Relaxed surfaces of Dy6WO12 (R-3)

Miller indices refer to the conventional cell with roughly a = 9.7 Å, c = 9.3 Å. A slab's termination, or an adsorbate's site, needn't be the most stable one. Unless it was free, the lattice is the bulk crystal's, which may come from another functional.

A (0001) slab (24 Dy, 48 O and 4 W atoms), relaxed in r2SCAN+rVV10:
76
Lattice="9.7254 0 0 4.8627 8.4225 0 0 0 26.7165" pbc="T T F"
O 1.627 0.382 7.791
O 8.581 1.218 7.791
O 4.38 6.822 7.791
O 10.944 4.085 8.104
O 7.792 5.325 8.104
O 10.441 7.435 8.104
W 0 0 8.618
Dy 8.909 3.489 8.571
Dy 11.975 5.971 8.571
Dy 8.293 7.385 8.571
Dy 6.377 0.905 8.989
Dy 2.458 2.447 8.989
Dy 5.753 5.07 8.989
O 4.098 0.993 9.288
O 6.816 3.052 9.288
O 3.674 4.377 9.288
O 10.208 1.593 9.807
O 6.001 7.207 9.807
O 12.967 8.044 9.807
O 9.153 4.083 10.772
O 11.338 5.885 10.772
O 8.685 6.877 10.772
O 6.103 1.169 11.179
O 2.823 2.553 11.179
O 5.662 4.701 11.179
Dy 4.012 0.685 11.564
Dy 7.126 3.132 11.564
Dy 3.45 4.606 11.564
W 9.725 5.615 11.855
Dy 10.522 2.142 12.017
Dy 6.319 6.661 12.017
Dy 12.335 8.042 12.017
O 2.011 0.305 12.436
O 8.456 1.59 12.436
O 4.121 6.528 12.436
O 10.783 4.392 12.872
O 8.138 5.31 12.872
O 10.255 7.142 12.872
O 4.333 1.28 13.844
O 6.45 3.112 13.844
O 3.805 4.03 13.844
O 10.467 1.894 14.281
O 6.132 6.833 14.281
O 12.577 8.118 14.281
Dy 2.253 0.381 14.699
Dy 8.269 1.761 14.699
Dy 4.066 6.281 14.699
W 4.863 2.807 14.861
Dy 11.138 3.817 15.152
Dy 7.462 5.291 15.152
Dy 10.577 7.738 15.152
O 8.926 3.721 15.538
O 11.765 5.87 15.538
O 8.485 7.254 15.538
O 5.903 1.546 15.944
O 3.25 2.537 15.944
O 5.435 4.339 15.944
O 1.621 0.378 16.91
O 8.587 1.215 16.91
O 4.38 6.829 16.91
O 10.914 4.045 17.429
O 7.772 5.37 17.429
O 10.49 7.429 17.429
Dy 8.836 3.352 17.728
Dy 12.13 5.976 17.728
Dy 8.211 7.517 17.728
W 0 0 18.098
Dy 6.295 1.037 18.146
Dy 2.613 2.452 18.146
Dy 5.679 4.933 18.146
O 4.147 0.988 18.612
O 6.797 3.098 18.612
O 3.644 4.337 18.612
O 10.209 1.6 18.926
O 6.007 7.204 18.926
O 12.961 8.041 18.926

A (21-31) slab (24 Dy, 48 O and 4 W atoms), relaxed in r2SCAN+rVV10:
76
Lattice="6.412 0 0 2.8904 13.1342 0 0 0 26.6368" pbc="T T F"
O 6.419 7.645 7.713
O 3.09 9.342 7.875
O 6.115 11.495 7.953
O 3.049 5.871 8.084
O 0.453 0.296 8.347
O 2.799 1.671 8.448
Dy 7.3 9.582 8.438
Dy 4.391 7.625 8.476
Dy 7.374 13.067 8.684
Dy 4.089 11.036 8.817
Dy 3.913 4.058 8.866
Dy 7.479 6.153 8.903
W 1.07 1.898 9.076
O 5.588 2.375 9.14
O 1.468 3.75 9.115
O 5.399 5.632 9.431
O 8.314 11.263 9.537
O 5.286 9.322 9.678
O 8.038 8.048 10.059
O 4.142 0.156 10.791
O 1.21 1.592 10.845
O 3.941 3.931 10.995
O 4.093 11.492 11.058
O 1.367 5.76 11.337
O 3.753 7.167 11.517
Dy 5.088 2.009 11.566
Dy 5.441 5.606 11.658
Dy 8.355 11.588 11.704
W 1.98 7.604 11.843
Dy 4.917 9.547 11.833
Dy 2.001 3.61 11.961
Dy 5.184 13.04 12.126
O 6.444 7.831 12.278
O 2.494 9.37 12.272
O 6.263 3.597 12.512
O 6.363 11.183 12.546
O 3.255 1.883 12.769
O 6.229 0.371 12.863
O 2.11 7.185 13.774
O 5.084 5.673 13.867
O 2.076 3.959 14.124
O 4.866 9.507 14.091
O 8.735 11.32 14.364
O 4.786 12.859 14.359
Dy 6.045 7.65 14.511
Dy 6.338 3.946 14.675
Dy 6.312 11.143 14.804
W 9.249 13.086 14.794
Dy 2.875 9.102 14.932
Dy 2.898 1.95 14.979
O 4.585 0.389 15.12
Dy 3.251 5.547 15.071
O 0.56 1.796 15.3
O 4.398 3.625 15.641
O 7.136 9.198 15.579
O 7.129 5.964 15.792
O 4.197 7.4 15.845
O 3.191 12.642 16.578
O 5.943 11.368 16.959
O 2.915 9.427 17.1
O 2.94 1.924 17.205
O 6.871 3.806 17.522
O 2.751 5.181 17.497
W 7.268 5.658 17.561
Dy 0.86 1.403 17.734
Dy 4.426 3.498 17.771
Dy 7.14 9.654 17.82
Dy 3.855 7.623 17.953
O 5.54 5.884 18.188
Dy 3.929 11.108 18.199
Dy 6.839 13.065 18.161
O 7.886 7.259 18.29
O 5.29 1.685 18.553
O 5.114 9.195 18.684
O 8.139 11.348 18.762
O 4.81 13.045 18.924

A (0001) slab (36 Dy, 72 O and 6 W atoms), relaxed in r2SCAN+rVV10 with the first 38 atoms held:
114
Lattice="9.7254 0 0 4.8627 8.4225 0 0 0 32.9088" pbc="T T F"
O 4.345 1.262 13.862
O 6.46 3.132 13.862
O 3.783 4.028 13.862
O 10.489 1.878 14.286
O 6.107 6.822 14.286
O 12.58 8.145 14.286
Dy 2.276 0.357 14.69
Dy 8.278 1.792 14.69
Dy 4.034 6.273 14.69
W 4.863 2.807 14.906
Dy 11.173 3.823 15.123
Dy 7.45 5.258 15.123
Dy 10.554 7.764 15.123
O 8.962 3.737 15.527
O 11.734 5.892 15.527
O 8.481 7.215 15.527
O 5.942 1.587 15.95
O 3.266 2.483 15.95
O 5.38 4.353 15.95
O 1.597 0.325 16.959
O 8.646 1.221 16.959
O 4.345 6.877 16.959
O 10.97 4.015 17.382
O 7.717 5.338 17.382
O 10.489 7.493 17.382
Dy 8.897 3.466 17.786
Dy 12.001 5.972 17.786
Dy 8.278 7.407 17.786
W 0 0 18.002
Dy 6.31 1.015 18.219
Dy 2.587 2.45 18.219
Dy 5.691 4.957 18.219
O 4.099 0.93 18.623
O 6.871 3.085 18.623
O 3.618 4.408 18.623
O 10.243 1.546 19.046
O 5.942 7.202 19.046
O 12.991 8.098 19.046
O 1.627 0.38 7.796
O 8.583 1.219 7.796
O 4.378 6.823 7.796
O 10.943 4.081 8.102
O 7.788 5.327 8.102
O 10.445 7.437 8.102
W 0 0 8.625
Dy 8.905 3.492 8.567
Dy 11.975 5.966 8.567
Dy 8.297 7.387 8.567
Dy 6.379 0.909 8.991
Dy 2.46 2.443 8.991
Dy 5.749 5.07 8.991
O 4.103 0.993 9.29
O 6.814 3.057 9.29
O 3.671 4.373 9.29
O 10.211 1.589 9.815
O 5.996 7.207 9.815
O 12.969 8.049 9.815
O 9.149 4.086 10.761
O 11.338 5.88 10.761
O 8.69 6.879 10.761
O 6.109 1.177 11.182
O 2.827 2.543 11.182
O 5.651 4.702 11.182
Dy 4.023 0.682 11.574
Dy 7.124 3.143 11.574
Dy 3.441 4.597 11.574
W 9.725 5.615 11.837
Dy 10.532 2.134 12.021
Dy 6.307 6.657 12.021
Dy 12.337 8.054 12.021
O 2.024 0.293 12.446
O 8.46 1.606 12.446
O 4.104 6.523 12.446
O 10.782 4.386 12.852
O 8.132 5.315 12.852
O 10.262 7.145 12.852
O 9.189 4.085 20.057
O 11.318 5.915 20.057
O 8.669 6.844 20.057
O 6.128 1.201 20.463
O 2.839 2.515 20.463
O 5.621 4.707 20.463
Dy 4.056 0.674 20.888
Dy 7.114 3.176 20.888
Dy 3.418 4.573 20.888
W 9.725 5.615 21.072
Dy 10.565 2.126 21.335
Dy 6.284 6.632 21.335
Dy 12.327 8.087 21.335
O 2.035 0.265 21.727
O 8.479 1.63 21.727
O 4.074 6.528 21.727
O 10.761 4.351 22.148
O 8.113 5.35 22.148
O 10.302 7.144 22.148
O 4.377 1.218 23.094
O 6.482 3.181 23.094
O 3.729 4.023 23.094
O 10.485 1.814 23.619
O 6.054 6.857 23.619
O 12.637 8.173 23.619
Dy 2.402 0.364 23.918
Dy 8.209 1.899 23.918
Dy 3.977 6.16 23.918
W 4.863 2.807 24.284
Dy 11.154 3.843 24.342
Dy 7.476 5.264 24.342
Dy 10.546 7.738 24.342
O 9.006 3.793 24.806
O 11.663 5.903 24.806
O 8.508 7.149 24.806
O 6.005 1.588 25.112
O 3.236 2.427 25.112
O 5.347 4.407 25.112
